Relaxed structures from a DFT study of these cases:
- bis(diethylamino)silane adsorbed on bare Cu(111)
- the reaction SiH2(NEt2)2 → SiH(NEt2)2* + H* (SiH2(NEt2)2 = bis(diethylamino)silane) on bare Cu(111)
- the reaction SiH2(NEt2)2 → C8H21N2Si* + H* (by C-H scission; SiH2(NEt2)2 = bis(diethylamino)silane) on bare Cu(111)

They can include metastable forms and reference structures, such as a clean host or a free molecule. Learned potentials proposed many of the starting structures, and made any amorphous part.

A slab (C8Cu108H22N2Si), relaxed in r2SCAN+rVV10 with the first 54 atoms held:
141
Lattice="13.0813 0 0 -6.5407 11.3288 0 0 0 30" pbc="T T F"
Cu 2.907 0 6
Cu 7.267 0 6
Cu 11.628 0 6
Cu 0.727 1.259 6
Cu 5.087 1.259 6
Cu 9.448 1.259 6
Cu -1.454 2.518 6
Cu 2.907 2.518 6
Cu 7.267 2.518 6
Cu 0.727 3.776 6
Cu 5.087 3.776 6
Cu 9.448 3.776 6
Cu -1.454 5.035 6
Cu 2.907 5.035 6
Cu 7.267 5.035 6
Cu -3.634 6.294 6
Cu 0.727 6.294 6
Cu 5.087 6.294 6
Cu -1.454 7.552 6
Cu 2.907 7.552 6
Cu 7.267 7.552 6
Cu -3.634 8.811 6
Cu 0.727 8.811 6
Cu 5.087 8.811 6
Cu -5.814 10.07 6
Cu -1.454 10.07 6
Cu 2.907 10.07 6
Cu 1.454 0 8.056
Cu 5.814 0 8.056
Cu 10.174 0 8.056
Cu -0.727 1.259 8.056
Cu 3.634 1.259 8.056
Cu 7.994 1.259 8.056
Cu 1.454 2.518 8.056
Cu 5.814 2.518 8.056
Cu 10.174 2.518 8.056
Cu -0.727 3.776 8.056
Cu 3.634 3.776 8.056
Cu 7.994 3.776 8.056
Cu -2.907 5.035 8.056
Cu 1.454 5.035 8.056
Cu 5.814 5.035 8.056
Cu -0.727 6.294 8.056
Cu 3.634 6.294 8.056
Cu 7.994 6.294 8.056
Cu -2.907 7.552 8.056
Cu 1.454 7.552 8.056
Cu 5.814 7.552 8.056
Cu -5.087 8.811 8.056
Cu -0.727 8.811 8.056
Cu 3.634 8.811 8.056
Cu -2.907 10.07 8.056
Cu 1.454 10.07 8.056
Cu 5.814 10.07 8.056
Cu 4.359 0.004 10.097
Cu 6.549 1.242 10.116
Cu 2.179 1.258 10.097
Cu 10.899 1.253 10.085
Cu 0.007 2.522 10.113
Cu 4.366 2.52 10.088
Cu 8.722 2.515 10.091
Cu -2.167 3.794 10.138
Cu 2.168 3.778 10.114
Cu 6.541 3.776 10.093
Cu -0.015 5.019 10.135
Cu 4.357 5.035 10.1
Cu 8.72 5.034 10.093
Cu -2.164 6.276 10.132
Cu 2.177 6.293 10.08
Cu 6.543 6.295 10.094
Cu -4.359 7.555 10.089
Cu 0.009 7.567 10.103
Cu 4.363 7.55 10.095
Cu -2.183 8.81 10.09
Cu 2.174 8.804 10.098
Cu 6.54 8.81 10.093
Cu -4.364 10.072 10.097
Cu -0.006 10.071 10.091
Cu 4.339 10.064 10.117
Cu 2.177 11.324 10.089
Cu 6.536 11.323 10.09
Cu 0.731 1.216 12.124
Cu 5.094 1.254 12.135
Cu 9.45 1.27 12.114
Cu 2.941 2.486 12.117
Cu 7.258 2.515 12.13
Cu 11.615 2.478 12.107
Cu 5.087 3.774 12.135
Cu 9.418 3.776 12.118
Cu 2.925 5.039 12.129
Cu 7.255 5.034 12.131
Cu 0.737 6.34 12.105
Cu 5.098 6.292 12.134
Cu 9.415 6.308 12.113
Cu -1.458 7.591 12.114
Cu 2.934 7.55 12.112
Cu 7.259 7.553 12.135
Cu -3.646 8.81 12.131
Cu 5.092 8.81 12.134
Cu -1.479 10.079 12.125
Cu 7.265 10.059 12.138
Cu -3.636 11.318 12.138
Cu 5.084 11.315 12.132
Cu 7.268 0.003 12.182
Cu 0.753 3.71 12.2
Cu 0.726 8.828 12.188
Cu 2.91 10.076 12.185
Cu -1.503 5.039 12.316
H 1.458 10.079 13.119
H 0.725 3.625 13.912
Si 0.528 5.205 14.046
H 9.42 3.876 14.349
H 2.67 7.129 14.295
N -1.207 5.095 14.521
H -1.303 7.18 14.576
H -1.287 3.015 14.675
H -2.834 6.39 14.877
C -1.764 6.337 15.108
H 2.952 3.195 15.229
C -1.677 3.877 15.224
C 9.897 3.767 15.334
N 1.621 5.621 15.303
C 2.447 6.822 15.33
H 0.881 8.291 15.559
H 9.627 2.78 15.715
H 3.417 6.574 15.774
H 3.995 4.403 15.978
H 9.462 4.52 15.992
H 2.482 8.856 16.048
C 3.1 3.797 16.129
C 1.809 7.995 16.056
H -1.242 3.836 16.231
C 1.879 4.671 16.389
H 0.998 4.035 16.52
C -1.536 6.493 16.605
H -0.479 6.383 16.851
H -1.856 7.489 16.916
H 3.283 3.123 16.969
H 1.579 7.749 17.095
H -2.105 5.767 17.186
H 1.996 5.227 17.328

A slab (C8Cu108H22N2Si), relaxed in r2SCAN+rVV10 with the first 54 atoms held:
141
Lattice="13.0813 0 0 -6.5407 11.3288 0 0 0 30" pbc="T T F"
Cu 2.907 0 6
Cu 7.267 0 6
Cu 11.628 0 6
Cu 0.727 1.259 6
Cu 5.087 1.259 6
Cu 9.448 1.259 6
Cu -1.454 2.518 6
Cu 2.907 2.518 6
Cu 7.267 2.518 6
Cu 0.727 3.776 6
Cu 5.087 3.776 6
Cu 9.448 3.776 6
Cu -1.454 5.035 6
Cu 2.907 5.035 6
Cu 7.267 5.035 6
Cu -3.634 6.294 6
Cu 0.727 6.294 6
Cu 5.087 6.294 6
Cu -1.454 7.552 6
Cu 2.907 7.552 6
Cu 7.267 7.552 6
Cu -3.634 8.811 6
Cu 0.727 8.811 6
Cu 5.087 8.811 6
Cu -5.814 10.07 6
Cu -1.454 10.07 6
Cu 2.907 10.07 6
Cu 1.454 0 8.056
Cu 5.814 0 8.056
Cu 10.174 0 8.056
Cu -0.727 1.259 8.056
Cu 3.634 1.259 8.056
Cu 7.994 1.259 8.056
Cu 1.454 2.518 8.056
Cu 5.814 2.518 8.056
Cu 10.174 2.518 8.056
Cu -0.727 3.776 8.056
Cu 3.634 3.776 8.056
Cu 7.994 3.776 8.056
Cu -2.907 5.035 8.056
Cu 1.454 5.035 8.056
Cu 5.814 5.035 8.056
Cu -0.727 6.294 8.056
Cu 3.634 6.294 8.056
Cu 7.994 6.294 8.056
Cu -2.907 7.552 8.056
Cu 1.454 7.552 8.056
Cu 5.814 7.552 8.056
Cu -5.087 8.811 8.056
Cu -0.727 8.811 8.056
Cu 3.634 8.811 8.056
Cu -2.907 10.07 8.056
Cu 1.454 10.07 8.056
Cu 5.814 10.07 8.056
Cu 4.355 0.003 10.095
Cu 10.896 1.248 10.093
Cu 2.175 1.258 10.096
Cu 6.543 1.259 10.098
Cu -0.002 2.516 10.107
Cu 4.362 2.521 10.094
Cu 8.728 2.512 10.097
Cu -2.17 3.786 10.119
Cu 2.174 3.784 10.138
Cu 6.554 3.774 10.091
Cu 0.001 5.022 10.108
Cu 4.355 5.033 10.111
Cu 8.729 5.032 10.098
Cu -2.183 6.299 10.084
Cu 2.171 6.281 10.133
Cu 6.55 6.289 10.096
Cu 4.363 7.544 10.092
Cu -4.359 7.555 10.098
Cu -0.004 7.56 10.077
Cu -2.176 8.801 10.118
Cu 2.174 8.813 10.085
Cu 6.538 8.803 10.1
Cu -4.366 10.068 10.094
Cu -0.008 10.076 10.095
Cu 4.353 10.059 10.1
Cu 2.177 11.325 10.101
Cu 6.53 11.315 10.089
Cu 7.269 0.002 12.143
Cu 0.721 1.201 12.107
Cu 5.098 1.243 12.131
Cu 9.445 1.253 12.141
Cu 2.933 2.481 12.128
Cu 7.278 2.508 12.137
Cu 11.603 2.502 12.13
Cu 5.127 3.757 12.112
Cu 9.436 3.771 12.139
Cu 7.269 5.03 12.137
Cu 0.707 6.334 12.146
Cu 5.107 6.308 12.127
Cu 9.416 6.297 12.127
Cu 2.915 7.589 12.103
Cu 7.264 7.554 12.141
Cu -3.638 8.81 12.139
Cu 0.736 8.842 12.117
Cu 5.088 8.815 12.143
Cu -1.452 10.07 12.142
Cu 2.909 10.077 12.148
Cu 7.267 10.053 12.139
Cu -3.628 11.309 12.131
Cu 5.081 11.319 12.136
Cu 0.707 3.728 12.195
Cu -1.492 5.046 12.163
Cu 2.944 5.045 12.223
Cu -1.466 7.567 12.181
H -0.762 6.306 13.09
H 0.41 3.538 13.803
H 3.232 5.061 13.894
Si 1.907 4.157 14.114
H 2.465 6.901 14.53
H 1.035 1.574 14.627
H 5.061 2.245 14.762
H 2.581 0.882 15.041
C 1.548 6.748 15.101
H 1.052 8.787 15.056
N 2.447 2.976 15.23
N 1.127 5.529 15.167
C 1.855 1.645 15.35
H -0.401 4.198 15.594
H -0.874 5.882 15.697
C 0.949 7.938 15.737
C 4.776 2.257 15.819
H 3.977 4.247 15.828
C -0.075 5.179 15.943
H -0.097 7.813 16.009
H 4.513 1.238 16.108
C 3.631 3.232 16.051
H 5.647 2.559 16.403
H 1.522 8.185 16.639
H 0.871 0.335 16.739
C 1.324 1.328 16.74
H 0.561 2.05 17.042
H 3.353 3.231 17.115
C 0.219 5.141 17.433
H 2.116 1.332 17.492
H 1.03 4.442 17.642
H 0.502 6.122 17.815
H -0.668 4.809 17.973
